Relaxed crystal structures

Y3GeN (P4/mbm), relaxed in PBEsol:
{"group": "P4/mbm", "cell": {"a": 6.502, "c": 4.801}, "sites": [["Y", "2a", 0, 0, 0], ["Y", "4h", 0.1951, 0.6951, 0.5], ["Ge", "2d", 0, 0.5, 0], ["N", "2b", 0, 0, 0.5]]}

Sc3GeN (P4/mbm), relaxed in PBEsol:
{"group": "P4/mbm", "cell": {"a": 6.079, "c": 4.348}, "sites": [["Sc", "2a", 0, 0, 0], ["Sc", "4h", 0.2188, 0.7188, 0.5], ["Ge", "2d", 0, 0.5, 0], ["N", "2b", 0, 0, 0.5]]}
